Relaxed structures: P-3m1 SrMg2As2(0001) on P63/mmc WSe2(0001)

4 cells of SrMg2As2(0001) on 7 of WSe2(0001), with [2-1-10] along [5-4-10]; the film is strained by −0.9% and −0.9% in the plane and +0.5% along its normal. The learned potential PET-MAD placed the film on the substrate, for up to three pairs of terminations. DFT then relaxed up to 6 Å on each side of the interface, with the rest of the substrate held and the rest of the film rigid, and the same atoms of each slab alone.

The interface (24 As, 24 Mg, 56 Se, 12 Sr and 28 W atoms), relaxed in r2SCAN+rVV10:
144
Lattice="-1.6497 8.5719 0 -6.5986 -5.7146 0 0 0 60.48" pbc="T T F"
Se -6.592 -1.912 7.192
Se -3.293 -1.912 7.192
Se -4.942 0.946 7.192
Se -1.643 0.946 7.192
Se -6.592 3.803 7.192
Se -3.293 3.803 7.192
Se -1.643 6.66 7.192
W -6.595 -3.817 8.855
W -4.945 -0.959 8.855
W -1.646 -0.959 8.855
W -6.595 1.898 8.855
W -3.296 1.898 8.855
W -4.945 4.755 8.855
W -1.646 4.755 8.855
Se -6.595 -1.912 10.515
Se -3.296 -1.912 10.515
Se -4.945 0.945 10.515
Se -1.646 0.945 10.515
Se -6.595 3.803 10.515
Se -3.296 3.803 10.515
Se -1.646 6.66 10.515
Se -6.599 -3.81 13.832
Se -4.949 -0.952 13.832
Se -1.65 -0.952 13.832
Se -6.599 1.905 13.832
Se -3.299 1.905 13.832
Se -4.949 4.762 13.832
Se -1.65 4.762 13.832
W -6.599 -1.905 15.498
W -3.299 -1.905 15.498
W -4.949 0.952 15.498
W -1.65 0.952 15.498
W -6.599 3.81 15.498
W -3.299 3.81 15.498
W -1.65 6.667 15.498
Se -6.599 -3.81 17.164
Se -4.949 -0.952 17.164
Se -1.65 -0.952 17.164
Se -6.599 1.905 17.164
Se -3.299 1.905 17.164
Se -4.949 4.762 17.164
Se -1.65 4.762 17.164
Se -6.599 -1.905 20.373
Se -3.299 -1.905 20.373
Se -4.949 0.952 20.373
Se -1.65 0.952 20.373
Se -6.599 3.81 20.373
Se -3.299 3.81 20.373
Se -1.65 6.667 20.373
W -6.599 -3.81 22.039
W -4.949 -0.952 22.039
W -1.65 -0.952 22.039
W -6.599 1.905 22.039
W -3.299 1.905 22.039
W -4.949 4.762 22.039
W -1.65 4.762 22.039
Se -6.599 -1.905 23.706
Se -3.299 -1.905 23.706
Se -4.949 0.952 23.706
Se -1.65 0.952 23.706
Se -6.599 3.81 23.706
Se -3.299 3.81 23.706
Se -1.65 6.667 23.706
Se -4.955 -0.93 26.938
Se -6.596 -3.794 26.969
Se -1.651 -0.92 26.971
Se -6.613 1.924 26.971
Se -3.3 1.929 26.962
Se -4.953 4.781 26.96
Se -1.658 4.787 26.962
W -6.596 -1.881 28.616
W -3.312 -1.877 28.615
W -4.954 0.965 28.617
W -1.655 0.986 28.639
W -6.592 3.829 28.638
W -3.305 3.832 28.629
W -1.663 6.682 28.64
Se -6.584 -3.776 30.304
Se -4.955 -0.931 30.275
Se -1.673 -0.919 30.303
Se -6.602 1.908 30.304
Se -3.317 1.926 30.303
Se -4.948 4.799 30.301
Se -1.647 4.773 30.302
Mg -5.729 -3.276 33.195
Mg -2.377 -0.425 33.188
Mg -6.525 1.054 33.188
Mg -3.223 3.884 33.217
As -4.876 -0.881 33.853
As -1.592 1.966 33.883
As -5.7 3.42 33.881
As -2.386 6.255 33.891
Sr -6.524 -5.641 35.877
Sr -3.224 -2.778 35.874
Sr -7.344 -1.358 35.874
Sr -4.055 1.5 35.874
As -5.698 -3.259 37.824
As -2.4 -0.401 37.824
As -6.524 1.026 37.824
As -3.224 3.884 37.822
Mg -4.873 -0.877 38.638
Mg -1.574 1.98 38.638
Mg -5.698 3.409 38.638
Mg -2.399 6.266 38.638
Mg -5.698 -3.26 40.539
Mg -2.399 -0.402 40.539
Mg -6.523 1.026 40.539
Mg -3.224 3.884 40.539
As -4.873 -0.878 41.351
As -1.574 1.979 41.351
As -5.698 3.408 41.351
As -2.399 6.265 41.351
Sr -6.523 -5.64 43.302
Sr -3.224 -2.783 43.302
Sr -7.348 -1.354 43.302
Sr -4.048 1.503 43.302
As -5.698 -3.258 45.252
As -2.399 -0.401 45.252
As -6.523 1.028 45.252
As -3.224 3.885 45.252
Mg -4.873 -0.877 46.064
Mg -1.574 1.98 46.064
Mg -5.698 3.409 46.064
Mg -2.399 6.266 46.064
Mg -5.698 -3.26 47.965
Mg -2.399 -0.402 47.965
Mg -6.523 1.026 47.965
Mg -3.224 3.884 47.965
As -4.873 -0.878 48.777
As -1.574 1.979 48.777
As -5.698 3.408 48.777
As -2.399 6.265 48.777
Sr -6.521 -5.638 50.707
Sr -3.221 -2.78 50.707
Sr -7.345 -1.352 50.707
Sr -4.046 1.506 50.707
As -5.699 -3.259 52.726
As -2.399 -0.402 52.726
As -6.523 1.027 52.726
As -3.224 3.884 52.726
Mg -4.875 -0.875 53.329
Mg -1.575 1.982 53.329
Mg -5.7 3.41 53.329
Mg -2.4 6.268 53.329

The strained slab of P-3m1 SrMg2As2(0001) alone (24 As, 24 Mg and 12 Sr atoms), relaxed in r2SCAN+rVV10:
60
Lattice="-1.6497 8.5719 0 -6.5986 -5.7146 0 0 0 33.6" pbc="T T F"
Mg -5.701 -3.258 6.771
Mg -2.402 -0.401 6.772
Mg -6.526 1.028 6.772
Mg -3.226 3.885 6.772
As -4.876 -0.878 7.383
As -1.576 1.98 7.38
As -5.7 3.409 7.381
As -2.402 6.266 7.382
Sr -6.521 -5.641 9.394
Sr -3.221 -2.783 9.395
Sr -7.344 -1.355 9.393
Sr -4.048 1.504 9.397
As -5.693 -3.259 11.323
As -2.394 -0.401 11.323
As -6.518 1.027 11.323
As -3.218 3.885 11.323
Mg -4.867 -0.877 12.137
Mg -1.568 1.98 12.137
Mg -5.692 3.409 12.137
Mg -2.393 6.266 12.137
Mg -5.692 -3.26 14.039
Mg -2.393 -0.402 14.039
Mg -6.517 1.026 14.039
Mg -3.217 3.884 14.039
As -4.867 -0.878 14.851
As -1.568 1.979 14.851
As -5.692 3.408 14.851
As -2.392 6.265 14.851
Sr -6.517 -5.64 16.801
Sr -3.217 -2.783 16.801
Sr -7.341 -1.354 16.801
Sr -4.042 1.503 16.801
As -5.692 -3.258 18.752
As -2.393 -0.401 18.752
As -6.517 1.028 18.752
As -3.218 3.885 18.752
Mg -4.867 -0.877 19.564
Mg -1.568 1.98 19.564
Mg -5.692 3.409 19.564
Mg -2.393 6.266 19.564
Mg -5.692 -3.26 21.465
Mg -2.393 -0.402 21.465
Mg -6.517 1.026 21.465
Mg -3.217 3.884 21.465
As -4.867 -0.878 22.277
As -1.568 1.979 22.277
As -5.692 3.408 22.277
As -2.392 6.265 22.277
Sr -6.514 -5.638 24.206
Sr -3.215 -2.78 24.206
Sr -7.339 -1.352 24.206
Sr -4.04 1.506 24.206
As -5.692 -3.259 26.225
As -2.393 -0.401 26.225
As -6.517 1.027 26.225
As -3.218 3.885 26.225
Mg -4.869 -0.875 26.829
Mg -1.569 1.982 26.829
Mg -5.693 3.411 26.829
Mg -2.394 6.268 26.829
